Relaxed point defects in SnSi2N4 (R-3)

Each is one defect in a periodic cell, named by the atoms that it adds and removes. Nearby atoms may have rearranged, and its site needn't be the most stable one. Unless it was free, the lattice is the bulk crystal's, which may come from another functional.

Si in place of one N atom (N47Si25Sn12, charge +1), loosely relaxed in r2SCAN:
84
Lattice="6.9297 4.0009 -6.1394 -6.9297 4.0009 -6.1394 0 8.0018 6.1394" pbc="T T T"
N -0.273 10.103 -9.96
Si -1.526 5.641 -8.45
Si -1.217 10.396 -8.547
Si 2.751 7.855 -8.389
N 0.157 5.399 -8.265
N -2.341 9.146 -8.257
N 2.124 9.448 -8.185
N -0.244 10.672 -7.199
N -2.075 6.606 -7.138
N 2.145 6.869 -7.133
Si 1.213 5.448 -6.922
Si -2.767 8.155 -6.908
Si 1.449 10.412 -6.948
N 4.717 5.007 -5.575
N -4.585 5.37 -5.605
N 0.066 13.441 -5.608
N -2.382 12.113 -5.464
N 0.371 5.549 -5.396
Sn -1.666 5.733 -5.359
Si 5.888 6.234 -5.354
Sn 2.372 7.769 -5.364
N -2.227 8.815 -5.389
N 1.543 9.635 -5.406
Sn -1.113 10.529 -5.36
Si -1.649 13.665 -5.39
Si -4.047 3.719 -5.346
N -2.33 3.839 -5.31
Si 4.697 8.018 -4.745
Sn -5.165 6.277 -3.853
Si 1.603 10.394 -3.853
N 2.439 11.895 -3.853
Sn 1.166 13.49 -3.863
N -4.64 3.204 -3.804
N 2.087 3.91 -3.838
Sn 4.077 4.167 -3.831
Si 1.096 5.315 -3.846
N -4.535 8.191 -3.849
Si -2.81 8.294 -3.842
N -1.879 14.389 -3.835
N -2.256 6.636 -3.59
N 2.068 6.716 -3.584
N -0.083 10.698 -3.578
N 4.599 7.826 -2.847
N 2.244 9.375 -2.578
N -0.006 5.239 -2.486
N -2.289 9.288 -2.523
Si 2.774 7.726 -2.398
N 1.912 1.549 -2.332
Sn -1.165 2.604 -2.258
N -6.456 9.646 -2.347
Sn 5.375 9.778 -2.312
Si -1.192 10.628 -2.261
Sn -4.122 11.732 -2.284
N 4.553 12.953 -2.272
Si -1.683 5.689 -2.232
N -2.147 12.051 -2.246
N -2.475 4.147 -2.108
Si 1.718 2.303 -0.797
N 2.461 3.866 -0.767
Sn 1.236 5.466 -0.846
N 2.401 7.178 -0.817
N -4.814 7.984 -0.775
Sn -2.831 8.336 -0.784
Si -5.735 9.436 -0.785
Sn 1.617 10.25 -0.797
N 2.33 12.141 -0.759
Si 4.048 12.229 -0.801
N -1.786 6.575 -0.746
N -0.423 10.378 -0.734
N -0.005 2.48 -0.558
N 4.637 10.571 -0.612
N -4.606 10.747 -0.543
Si 2.853 7.853 0.736
Si -1.365 5.985 0.814
Si -1.26 10.498 0.784
N 0.299 5.609 0.927
N -2.374 9.209 0.969
N 2.12 9.391 0.959
N 2.401 6.882 2.076
N -0.186 10.476 2.116
N -1.893 6.865 2.171
Si 1.348 5.551 2.277
Si -2.811 8.281 2.337
Si 1.51 10.287 2.296

Si in place of one N atom (N47Si25Sn12, charge +3), loosely relaxed in r2SCAN:
84
Lattice="6.9297 4.0009 -6.1394 -6.9297 4.0009 -6.1394 0 8.0018 6.1394" pbc="T T T"
N -0.313 10.221 -9.972
Si -1.243 10.417 -8.535
Si -1.533 5.662 -8.426
Si 2.746 7.835 -8.386
N -2.323 9.132 -8.253
N 0.155 5.431 -8.239
N 2.076 9.413 -8.199
N -0.274 10.713 -7.197
N -2.111 6.561 -7.094
N 2.195 6.863 -7.095
Si 1.395 10.365 -6.955
Si 1.208 5.472 -6.898
Si -2.762 8.135 -6.909
N -4.61 5.289 -5.605
N 4.633 5.29 -5.602
N 0.057 13.476 -5.595
N -2.386 12.142 -5.482
N 0.351 5.512 -5.389
Sn -1.695 5.592 -5.361
Sn 2.429 7.796 -5.353
N -2.24 8.825 -5.412
N 1.47 9.597 -5.418
Sn -1.143 10.534 -5.366
Si -4.049 3.642 -5.322
N -2.326 3.619 -5.282
Si 5.876 6.489 -5.347
Si -1.659 13.688 -5.324
Si 4.673 8.429 -4.523
N 4.792 10.313 -4.08
Sn 4.095 4.249 -3.868
Si 1.107 5.317 -3.854
Sn -5.18 6.263 -3.861
N -4.59 8.208 -3.885
Si -2.836 8.277 -3.903
Si 1.554 10.353 -3.875
N 2.426 11.857 -3.917
N -4.623 3.13 -3.783
N 2.111 3.912 -3.829
Sn 1.138 13.455 -3.838
N -1.889 14.436 -3.803
N -2.328 6.585 -3.635
N 2.127 6.701 -3.613
N -0.098 10.747 -3.596
N 4.575 7.865 -2.754
N -2.288 9.29 -2.594
N 2.217 9.375 -2.584
N 0 5.275 -2.5
Si 2.742 7.724 -2.383
N 1.897 1.523 -2.308
Sn -1.167 2.574 -2.282
Si -1.686 5.676 -2.267
N -6.454 9.717 -2.33
Si -1.187 10.625 -2.275
Sn -4.097 11.728 -2.263
N 4.681 12.755 -2.345
N -2.13 12.056 -2.227
N -2.475 4.125 -2.131
Sn 5.409 9.742 -2.131
Sn -2.944 8.372 -0.916
Si 1.715 2.289 -0.783
Sn 1.227 5.438 -0.845
N -1.824 6.626 -0.828
N 2.374 7.168 -0.811
N -4.873 7.945 -0.778
Si -5.75 9.416 -0.764
N -0.398 10.311 -0.763
Sn 1.652 10.279 -0.802
N 2.346 12.177 -0.791
Si 4.057 12.3 -0.783
N 2.458 3.849 -0.734
N -0.011 2.596 -0.561
N -4.484 10.607 -0.531
N 4.647 10.658 -0.509
Si -1.14 6.838 0.693
Si 2.849 7.86 0.729
Si -1.155 10.352 0.776
N 0.235 5.85 0.919
N -1.9 8.641 0.95
N 2.121 9.396 0.951
N 2.414 6.904 2.088
N -0.144 10.443 2.128
Si 1.334 5.608 2.276
Si 1.555 10.284 2.311
Si -2.843 8.027 2.358

Si in place of one N atom (N47Si25Sn12, charge +5), loosely relaxed in r2SCAN:
84
Lattice="6.9297 4.0009 -6.1394 -6.9297 4.0009 -6.1394 0 8.0018 6.1394" pbc="T T T"
N 2.42 6.817 -9.604
Si -1.66 5.756 -8.409
Si -1.271 10.493 -8.424
Si 2.84 7.989 -8.265
N 0.078 5.549 -8.211
N -2.317 9.145 -8.181
N 2.042 9.45 -8.198
N -0.189 10.61 -7.102
N -2.176 6.611 -7.049
Si -2.816 8.186 -6.851
Si 1.491 10.386 -6.867
Si 0.632 4.756 -6.809
N -0.12 13.525 -5.737
N 4.636 5.295 -5.555
Sn 2.739 7.648 -5.586
N -4.665 5.271 -5.435
N 4.771 8.053 -5.39
N 1.902 9.599 -5.384
Sn -1.219 10.574 -5.393
N -2.482 12.144 -5.382
Si -1.837 13.72 -5.381
N -2.362 3.794 -5.271
N 0.249 5.474 -5.346
Sn -1.817 5.753 -5.266
Si 5.758 6.647 -5.313
N -2.286 8.876 -5.342
Si -4.065 3.61 -5.241
N 2.136 3.945 -3.953
Sn 0.613 13.078 -3.965
Si 1.148 5.373 -3.865
Si 1.747 10.334 -3.879
Sn 4.109 4.333 -3.8
Sn -5.312 6.376 -3.808
N 6.508 6.404 -3.789
Si -2.794 8.368 -3.786
N 2.528 12.041 -3.789
N -1.93 14.475 -3.83
N 2.237 6.735 -3.722
N -4.523 8.239 -3.697
N 0.033 10.924 -3.67
N -2.208 6.743 -3.54
N 2.239 9.351 -2.577
Si 2.789 13.314 -2.587
N 0.059 5.266 -2.48
N -2.106 9.347 -2.466
Si 2.817 7.67 -2.369
N 1.916 1.574 -2.258
N -2.43 4.241 -2.306
N 4.536 7.804 -2.321
Sn 5.31 9.637 -2.298
N -6.522 9.684 -2.309
Si -1.12 10.77 -2.279
N -2.162 12.113 -2.27
N 4.522 13.015 -2.349
Sn -0.999 2.848 -2.224
Si -1.621 5.775 -2.244
Sn -4.154 11.728 -2.233
N 2.349 12.488 -1.048
N 2.246 7.197 -0.787
Sn -2.822 8.301 -0.824
Si -5.773 9.444 -0.79
Sn 1.942 10.2 -0.789
Si 1.701 2.273 -0.689
N 2.428 3.848 -0.663
Sn 1.185 5.443 -0.748
N -1.831 6.507 -0.72
N -4.828 8 -0.665
N -0.125 10.97 -0.721
Si 4.164 12.345 -0.706
N 4.432 10.645 -0.608
N -0.021 2.561 -0.478
N -4.608 10.702 -0.471
Si -1.509 5.642 0.752
Si 2.76 7.805 0.773
Si -1.153 10.594 0.818
N -2.055 9.129 0.859
N 0.182 5.426 1.001
N 2.109 9.392 1.007
N -2.082 6.57 2.109
N 2.297 6.887 2.126
Si -2.519 8.163 2.148
N -0.126 10.507 2.161
Si 1.264 5.538 2.322
Si 1.569 10.322 2.349

Si in place of one N atom (N47Si25Sn12, charge +7), loosely relaxed in r2SCAN:
84
Lattice="6.9297 4.0009 -6.1394 -6.9297 4.0009 -6.1394 0 8.0018 6.1394" pbc="T T T"
N -1.754 6.574 -9.99
Si -1.451 5.765 -8.507
Si -1.227 10.664 -8.525
N -1.989 9.066 -8.287
N 0.251 5.58 -8.219
N 1.495 8.756 -8.048
Si -0.368 8.411 -7.652
N -1.619 6.98 -7.094
N -0.203 10.18 -7.059
Si 0.769 4.702 -6.814
Si -2.834 8.294 -6.808
Si 1.561 10.18 -6.791
N -4.659 5.317 -5.629
N 4.463 5.453 -5.626
N 0.041 13.23 -5.628
Si -4.074 3.641 -5.451
N -2.361 3.893 -5.394
N 0.404 5.554 -5.364
Si 5.787 6.662 -5.397
N 4.843 8.105 -5.372
N -2.473 12.218 -5.35
Si -1.644 13.735 -5.376
Sn -1.643 5.784 -5.281
N -2.272 8.959 -5.33
N 1.884 9.368 -5.33
Sn -1.18 10.714 -5.259
Sn 2.939 7.593 -5.187
N -0.175 2.628 -4.009
Sn -5.259 6.374 -3.973
N -4.588 10.816 -4.008
N -4.652 2.996 -3.95
Sn 4.067 4.301 -3.923
N 6.565 6.437 -3.85
N 2.534 11.79 -3.924
Sn 1.161 13.245 -3.879
N 2.128 3.886 -3.832
Si 1.158 5.304 -3.811
N -4.515 8.206 -3.768
Si -2.783 8.384 -3.775
Si 1.725 10.264 -3.828
N -2.291 6.689 -3.566
N 0.029 10.765 -3.595
N 2.385 6.565 -3.516
Si -4.143 3.83 -2.628
N 0.012 5.328 -2.495
N 2.23 9.246 -2.528
N -2.161 9.356 -2.441
Sn -1.177 2.607 -2.283
N -2.571 4.192 -2.273
N 4.588 7.881 -2.267
N -6.533 9.484 -2.317
Sn 5.321 9.805 -2.27
Si -1.105 10.76 -2.254
Sn -4.099 11.712 -2.291
N -2.107 12.193 -2.263
N 4.563 12.955 -2.335
Si -1.667 5.739 -2.236
Si 2.863 7.651 -2.227
Si 1.667 2.282 -0.828
N 2.491 3.831 -0.785
Sn 1.15 5.411 -0.777
N -4.818 7.772 -0.833
Sn -2.819 8.309 -0.769
Si -5.749 9.298 -0.815
Sn 1.842 10.149 -0.77
N 2.335 12.124 -0.792
Si 4.036 12.351 -0.82
N -1.873 6.484 -0.725
N 2.371 7.052 -0.711
N -0.184 10.945 -0.712
N -0.034 2.638 -0.569
N -4.576 10.607 -0.607
N 4.674 10.725 -0.54
Si -1.482 5.738 0.784
Si 2.782 7.789 0.809
Si -1.214 10.605 0.791
N -2.182 9.185 0.923
N 0.199 5.415 0.984
N 2.019 9.309 1.005
N -2.016 6.653 2.113
Si 1.257 5.508 2.326
Si -2.71 8.209 2.264
Si 1.501 10.279 2.315
N 1.871 9.509 3.814

Si in place of one N atom (N47Si25Sn12, charge -1), loosely relaxed in r2SCAN:
84
Lattice="6.9297 4.0009 -6.1394 -6.9297 4.0009 -6.1394 0 8.0018 6.1394" pbc="T T T"
Si 2.773 7.847 -8.475
Si -1.292 10.545 -8.508
Si -1.521 5.712 -8.422
N 2.074 9.423 -8.329
N 0.174 5.542 -8.209
N -2.229 9.125 -8.232
N -0.215 10.849 -7.255
N 2.437 6.756 -7.205
N -2.093 6.627 -7.084
Si 1.45 10.387 -7.037
Si 1.292 5.513 -6.917
Si -2.779 8.193 -6.896
N -4.665 5.348 -5.632
N 4.613 5.282 -5.59
N 0.072 13.426 -5.585
Si -4.08 3.713 -5.362
N 0.451 5.573 -5.381
Si 5.802 6.574 -5.396
Sn 2.955 7.547 -5.354
N 4.902 8.03 -5.443
N -2.381 8.935 -5.391
Si 1.051 8.957 -5.356
Sn -1.059 10.536 -5.363
N -2.39 12.118 -5.375
N -2.355 3.838 -5.338
Sn -1.599 5.727 -5.348
Si -1.647 13.675 -5.349
Sn -5.289 6.305 -3.928
N 6.522 6.371 -3.866
Si -2.846 8.333 -3.853
N -4.659 3.148 -3.85
N 2.125 3.898 -3.841
Sn 4.112 4.279 -3.833
Si 1.195 5.354 -3.833
N -4.575 8.194 -3.824
N 2.469 11.859 -3.801
Sn 1.159 13.406 -3.835
N -1.864 14.459 -3.819
Si 1.609 10.346 -3.719
N -2.216 6.697 -3.626
N 2.396 6.575 -3.535
N -0.06 10.928 -3.49
N 0.048 5.372 -2.516
N -2.272 9.314 -2.518
N 4.521 7.852 -2.425
N 2.184 9.353 -2.4
N 1.862 1.534 -2.32
Sn -1.198 2.576 -2.281
N -2.454 4.166 -2.336
Si -1.663 5.701 -2.299
Si 2.816 7.717 -2.288
N -6.504 9.677 -2.322
Sn 5.304 9.705 -2.272
Sn -4.134 11.729 -2.273
N 4.688 12.807 -2.31
Si -1.2 10.695 -2.238
N -2.164 12.116 -2.219
Si 1.689 2.315 -0.81
N 2.449 3.865 -0.794
Sn 1.189 5.447 -0.795
N -1.853 6.46 -0.757
N -4.778 7.974 -0.8
Sn -2.787 8.293 -0.79
Si -5.749 9.407 -0.784
Si 4.078 12.27 -0.784
N 2.321 7.143 -0.736
Sn 1.599 10.281 -0.697
N -0.442 10.415 -0.708
N 2.355 12.151 -0.749
N -0.023 2.584 -0.583
N 4.698 10.649 -0.537
N -4.608 10.723 -0.55
Si -1.498 5.665 0.755
Si 2.842 7.826 0.773
Si -1.279 10.496 0.799
N 0.2 5.495 0.968
N -2.289 9.117 0.99
N 2.116 9.371 1.015
N -2.108 6.558 2.088
N 2.329 6.875 2.105
N -0.18 10.524 2.115
Si 1.274 5.538 2.304
Si -2.769 8.133 2.31
Si 1.515 10.297 2.315

Si in place of one N atom (N47Si25Sn12, charge -3), loosely relaxed in r2SCAN:
84
Lattice="6.9297 4.0009 -6.1394 -6.9297 4.0009 -6.1394 0 8.0018 6.1394" pbc="T T T"
Si 2.742 7.913 -8.542
N 1.954 9.455 -8.45
Si -1.502 5.729 -8.422
Si -1.375 10.586 -8.446
N 0.187 5.519 -8.241
N -2.284 9.167 -8.192
N 2.411 6.793 -7.258
N -0.269 10.896 -7.213
N -1.987 6.676 -7.088
Si 1.4 10.397 -7.124
Si 1.271 5.543 -6.917
Si -5.033 6.306 -6.858
Si -2.717 8.212 -6.875
N 4.619 5.272 -5.626
N -4.192 5.374 -5.634
N 0.045 13.443 -5.592
N 4.955 8.011 -5.497
Si -3.975 3.672 -5.377
N -2.265 3.7 -5.365
N 0.397 5.576 -5.395
Si 5.851 6.54 -5.39
Sn 3 7.542 -5.397
N -2.378 8.963 -5.367
Si 1.09 8.955 -5.428
Sn -1.737 5.658 -5.347
Sn -1.067 10.549 -5.337
N -2.408 12.124 -5.344
Si -1.675 13.686 -5.341
Sn -5.447 6.336 -4.104
N -4.683 3.159 -3.903
Si 1.166 5.363 -3.857
N 2.418 11.834 -3.872
Sn 1.17 13.422 -3.863
N 2.113 3.911 -3.834
Sn 4.111 4.328 -3.823
N 6.352 6.343 -3.754
N -4.593 8.199 -3.83
Si -2.867 8.335 -3.848
N -1.872 14.479 -3.81
Si 1.568 10.329 -3.745
N 2.38 6.59 -3.557
N -2.143 6.762 -3.628
N -0.093 10.89 -3.49
N -2.517 4.226 -2.499
N 0.053 5.385 -2.507
N -2.328 9.339 -2.509
N 4.46 7.902 -2.37
N 2.134 9.362 -2.41
N 4.623 12.709 -2.37
N 1.879 1.555 -2.267
Si -1.678 5.696 -2.336
Si 2.765 7.732 -2.289
Sn 5.276 9.742 -2.286
Sn -4.127 11.744 -2.26
Si -1.214 10.679 -2.222
N -2.152 12.129 -2.195
Sn -1.182 2.564 -2.138
N 2.55 3.884 -0.831
Sn 1.212 5.392 -0.79
N -1.874 6.44 -0.783
N -4.818 7.979 -0.835
Sn -2.822 8.256 -0.817
Si -5.774 9.418 -0.793
Si 4.062 12.269 -0.824
N 2.281 7.153 -0.729
N -0.43 10.319 -0.73
Sn 1.607 10.297 -0.681
N 2.335 12.177 -0.74
N -4.632 10.731 -0.552
N 4.659 10.639 -0.531
N 0.482 2.562 0.137
Si -1.492 5.65 0.721
Si 2.823 7.838 0.779
Si -1.222 10.376 0.811
N 0.205 5.565 0.96
N -2.3 9.042 0.96
N 2.137 9.395 1.038
N -2.168 6.495 2.045
N 2.314 6.899 2.12
N -0.179 10.437 2.121
Si 1.272 5.549 2.303
Si -2.813 8.077 2.28
Si 1.493 10.306 2.354
N 0.4 5.697 3.81

Si in place of one N atom (N47Si25Sn12, charge +2, atomic moments summing to 0.6 μB), loosely relaxed in r2SCAN:
84
Lattice="6.9297 4.0009 -6.1394 -6.9297 4.0009 -6.1394 0 8.0018 6.1394" pbc="T T T"
N -0.264 10.13 -9.957
Si -1.214 10.395 -8.539
Si -1.528 5.646 -8.448
Si 2.759 7.851 -8.388
N 0.157 5.405 -8.258
N -2.337 9.149 -8.255
N 2.122 9.44 -8.179
N -0.244 10.684 -7.196
N -2.077 6.603 -7.134
N 2.167 6.865 -7.125
Si 1.215 5.454 -6.92
Si -2.757 8.155 -6.905
Si 1.445 10.413 -6.949
N 4.697 5.079 -5.574
N -4.587 5.359 -5.607
N 0.063 13.445 -5.606
N -2.387 12.118 -5.476
N 0.374 5.57 -5.395
Sn -1.668 5.719 -5.363
Si 5.941 6.236 -5.36
Sn 2.329 7.778 -5.358
N -2.219 8.818 -5.391
N 1.539 9.645 -5.403
Sn -1.112 10.537 -5.356
Si -1.65 13.668 -5.38
Si -4.043 3.709 -5.346
N -2.327 3.821 -5.306
Si 4.63 8 -4.704
N -4.533 8.191 -3.85
N 2.429 11.902 -3.855
Sn 1.156 13.499 -3.859
N -4.628 3.197 -3.801
N 2.09 3.915 -3.838
Sn 4.075 4.177 -3.829
Si 1.093 5.314 -3.849
Sn -5.136 6.269 -3.85
Si -2.804 8.294 -3.85
Si 1.598 10.4 -3.849
N -1.876 14.402 -3.834
N -2.274 6.625 -3.596
N 2.077 6.714 -3.584
N -0.084 10.703 -3.576
N 4.592 7.82 -2.845
N 2.25 9.381 -2.577
N -0.006 5.248 -2.488
N -2.283 9.287 -2.53
Si 2.762 7.729 -2.389
N 1.921 1.548 -2.333
Sn -1.159 2.597 -2.273
N -6.461 9.65 -2.345
Sn 5.378 9.767 -2.273
Si -1.191 10.634 -2.262
Sn -4.123 11.728 -2.287
N -2.149 12.055 -2.254
N 4.585 12.919 -2.289
Si -1.686 5.682 -2.245
N -2.468 4.139 -2.104
Sn 1.247 5.451 -0.857
Si 1.734 2.301 -0.8
N 2.472 3.863 -0.76
N -1.812 6.568 -0.756
N 2.383 7.175 -0.813
N -4.821 7.982 -0.78
Sn -2.851 8.36 -0.797
Si -5.738 9.436 -0.779
Sn 1.618 10.258 -0.794
N 2.335 12.15 -0.759
Si 4.046 12.247 -0.806
N -0.42 10.382 -0.738
N 0.007 2.498 -0.57
N 4.649 10.602 -0.589
N -4.59 10.729 -0.545
Si 2.846 7.856 0.734
Si -1.333 6.049 0.779
Si -1.247 10.488 0.783
N 0.276 5.571 0.928
N -2.326 9.164 0.97
N 2.126 9.398 0.957
N 2.375 6.884 2.068
N -0.174 10.479 2.113
N -1.977 6.766 2.162
Si 1.347 5.54 2.286
Si -2.829 8.262 2.329
Si 1.52 10.288 2.296

Si in place of one N atom (N47Si25Sn12, charge +4, atomic moments summing to 0.6 μB), loosely relaxed in r2SCAN:
84
Lattice="6.9297 4.0009 -6.1394 -6.9297 4.0009 -6.1394 0 8.0018 6.1394" pbc="T T T"
N -0.328 10.304 -9.977
Si -1.247 10.431 -8.51
Si -1.536 5.66 -8.422
Si 2.762 7.831 -8.407
N 0.155 5.441 -8.237
N -2.322 9.14 -8.247
N 2.053 9.39 -8.222
N -0.257 10.677 -7.172
N -2.125 6.555 -7.093
N 2.25 6.836 -7.112
Si 1.418 10.345 -6.957
Si 1.213 5.471 -6.907
Si -2.766 8.135 -6.904
N -4.637 5.273 -5.611
N 4.616 5.264 -5.588
N 0.049 13.476 -5.599
N -2.401 12.15 -5.481
Sn -1.679 5.603 -5.361
N 0.372 5.567 -5.388
Si 5.908 6.353 -5.377
Sn 2.457 7.739 -5.367
N -2.244 8.827 -5.412
N 1.596 9.569 -5.419
Sn -1.17 10.546 -5.362
Si -4.045 3.635 -5.332
N -2.321 3.633 -5.295
Si -1.666 13.692 -5.312
Si 4.705 8.498 -4.454
N 4.777 10.329 -4.056
Si 1.115 5.328 -3.853
Sn -5.153 6.273 -3.871
N -4.594 8.216 -3.889
Si -2.84 8.281 -3.905
Si 1.578 10.342 -3.878
N 2.419 11.861 -3.917
N -4.604 3.112 -3.793
N 2.099 3.915 -3.826
Sn 4.076 4.234 -3.84
Sn 1.132 13.456 -3.841
N -1.888 14.441 -3.794
N -2.351 6.584 -3.643
N 2.192 6.694 -3.615
N -0.083 10.72 -3.622
N 4.593 7.893 -2.714
N -2.292 9.298 -2.605
N 2.223 9.372 -2.579
N 0.006 5.314 -2.507
Si 2.753 7.732 -2.364
N 1.897 1.514 -2.314
Sn -1.184 2.577 -2.3
Si -1.686 5.697 -2.271
N -6.459 9.708 -2.324
Si -1.179 10.619 -2.293
Sn -4.095 11.716 -2.274
N -2.125 12.05 -2.251
N 4.677 12.755 -2.337
N -2.466 4.142 -2.134
Sn 5.417 9.796 -2.096
Sn -2.954 8.397 -0.92
Si 1.724 2.281 -0.793
Sn 1.214 5.434 -0.837
N -1.838 6.645 -0.833
N 2.36 7.163 -0.802
N -4.875 7.932 -0.783
Si -5.752 9.404 -0.762
N -0.403 10.311 -0.776
Sn 1.643 10.271 -0.803
N 2.333 12.168 -0.79
Si 4.035 12.295 -0.785
N 2.451 3.848 -0.738
N -0.021 2.577 -0.579
N -4.469 10.586 -0.539
N 4.631 10.671 -0.483
Si -1.166 6.861 0.692
Si 2.834 7.865 0.732
Si -1.156 10.362 0.766
N 0.17 5.797 0.936
N -1.901 8.651 0.954
N 2.109 9.399 0.952
N 2.374 6.906 2.076
N -0.15 10.459 2.122
Si 1.314 5.599 2.281
Si 1.546 10.283 2.311
Si -2.855 8.046 2.36

Si in place of one N atom (N47Si25Sn12, charge +6, atomic moments summing to 0.6 μB), loosely relaxed in r2SCAN:
84
Lattice="6.9297 4.0009 -6.1394 -6.9297 4.0009 -6.1394 0 8.0018 6.1394" pbc="T T T"
N -1.761 6.573 -9.985
Si 2.791 7.738 -8.567
Si -1.448 5.765 -8.506
Si -1.252 10.686 -8.532
N -2.002 9.081 -8.281
N 0.249 5.56 -8.216
N 1.507 8.915 -8.145
Si -0.37 8.469 -7.665
N -1.618 6.986 -7.096
N -0.227 10.226 -7.06
Si 0.777 4.69 -6.814
Si -2.836 8.293 -6.806
Si 1.541 10.233 -6.795
N -4.66 5.325 -5.583
N 4.55 5.386 -5.631
N 0.043 13.249 -5.611
Sn 2.854 7.511 -5.452
Si -4.071 3.656 -5.384
N -2.355 3.889 -5.383
N 0.386 5.517 -5.364
Si 5.776 6.666 -5.388
N 4.8 8.078 -5.359
N 1.86 9.389 -5.366
Si -1.646 13.73 -5.369
Sn -1.647 5.782 -5.276
N -2.287 8.963 -5.328
N -2.475 12.214 -5.343
Sn -1.189 10.709 -5.245
N -4.583 10.806 -4.011
N -4.631 3.01 -3.867
Sn 4.07 4.315 -3.927
Sn -5.271 6.309 -3.886
Si 1.719 10.255 -3.858
N 2.532 11.79 -3.922
Sn 1.189 13.273 -3.87
N 2.133 3.885 -3.828
Si 1.178 5.321 -3.825
N 6.55 6.454 -3.841
N -4.528 8.171 -3.761
Si -2.801 8.377 -3.775
N 2.406 6.584 -3.617
N -2.251 6.711 -3.565
N 0.019 10.749 -3.593
N 0.038 5.35 -2.502
N 2.21 9.247 -2.55
N -2.184 9.363 -2.436
N 1.88 1.508 -2.307
Sn -1.164 2.604 -2.275
N -2.526 4.204 -2.325
Si 2.853 7.652 -2.305
N 4.576 7.899 -2.264
N -6.524 9.511 -2.308
Sn 5.322 9.805 -2.279
Si -1.106 10.757 -2.25
Sn -4.104 11.702 -2.276
N -2.109 12.192 -2.253
N 4.584 12.938 -2.335
Si -1.645 5.74 -2.248
Si 1.671 2.278 -0.798
N 2.494 3.83 -0.781
Sn 1.15 5.411 -0.77
N 2.373 7.059 -0.75
N -4.818 7.814 -0.825
Sn -2.81 8.299 -0.764
Si -5.749 9.33 -0.797
Sn 1.857 10.137 -0.781
N 2.347 12.116 -0.786
Si 4.058 12.338 -0.816
N -1.88 6.466 -0.727
N -0.179 10.93 -0.712
N -0.026 2.652 -0.558
N -4.592 10.64 -0.562
N 4.662 10.699 -0.545
Si -1.506 5.692 0.784
Si 2.781 7.778 0.793
Si -1.207 10.602 0.796
N -2.181 9.183 0.925
N 0.19 5.411 0.988
N 2.023 9.303 1.004
N -2.022 6.643 2.102
N -0.165 10.608 2.135
Si 1.262 5.488 2.325
Si -2.71 8.2 2.263
Si 1.512 10.276 2.323

Si in place of one N atom (N47Si25Sn12, charge -2, atomic moments summing to 0.7 μB), loosely relaxed in r2SCAN:
84
Lattice="6.9297 4.0009 -6.1394 -6.9297 4.0009 -6.1394 0 8.0018 6.1394" pbc="T T T"
Si 2.766 7.829 -8.474
Si -1.289 10.523 -8.547
Si -1.519 5.732 -8.419
N 2.073 9.407 -8.328
N 0.176 5.643 -8.188
N -2.233 9.109 -8.243
N -0.209 10.891 -7.346
N 2.463 6.775 -7.168
N -2.129 6.614 -7.081
Si 1.411 10.377 -7.05
Si 1.299 5.547 -6.903
Si -2.8 8.186 -6.901
N -4.674 5.336 -5.623
N 4.626 5.251 -5.609
N 0.068 13.426 -5.577
N 4.942 8.018 -5.473
N 0.438 5.565 -5.38
Sn -1.608 5.724 -5.35
Si 5.797 6.544 -5.419
N -2.433 8.927 -5.416
Sn -1.08 10.587 -5.393
N -2.427 12.161 -5.402
Si -1.651 13.694 -5.35
Si -4.092 3.694 -5.342
N -2.364 3.832 -5.325
Sn 2.957 7.661 -5.343
Si 0.958 9.021 -5.312
N 2.114 3.893 -3.85
Sn 4.097 4.289 -3.853
Sn -5.295 6.305 -3.917
N 6.52 6.324 -3.902
Si -2.841 8.344 -3.87
N -4.667 3.105 -3.839
Si 1.193 5.358 -3.841
N -4.575 8.193 -3.803
N 2.516 11.829 -3.836
Sn 1.143 13.319 -3.805
N -1.88 14.466 -3.818
Si 1.615 10.344 -3.66
N -2.222 6.701 -3.628
N 2.397 6.565 -3.542
N 0.081 11.061 -3.28
N 0.043 5.37 -2.52
N 4.525 7.83 -2.458
N -2.247 9.325 -2.53
N -2.458 4.17 -2.351
N 2.243 9.338 -2.373
N 1.871 1.517 -2.329
Sn -1.216 2.576 -2.274
Si -1.668 5.704 -2.303
Si 2.827 7.693 -2.289
N -6.496 9.69 -2.316
Sn 5.309 9.675 -2.27
Sn -4.111 11.722 -2.27
N 4.69 12.805 -2.321
Si -1.166 10.714 -2.209
N -2.147 12.126 -2.219
Si 1.682 2.293 -0.817
N 2.428 3.848 -0.82
Sn 1.193 5.44 -0.805
N -1.843 6.461 -0.758
N -4.776 7.958 -0.787
Sn -2.787 8.294 -0.798
Si -5.747 9.394 -0.775
N 2.347 12.164 -0.768
Si 4.073 12.267 -0.8
N 2.32 7.129 -0.735
Sn 1.573 10.301 -0.721
N -0.462 10.394 -0.664
N -0.026 2.554 -0.601
N 4.701 10.65 -0.552
N -4.593 10.71 -0.549
Si -1.473 5.653 0.748
Si 2.82 7.843 0.767
Si -1.289 10.489 0.825
N 0.223 5.497 0.965
N -2.278 9.103 0.989
N 2.072 9.375 0.997
N -2.066 6.543 2.089
N 2.337 6.881 2.107
N -0.191 10.526 2.136
Si 1.284 5.542 2.311
Si -2.742 8.113 2.301
Si 1.504 10.292 2.314
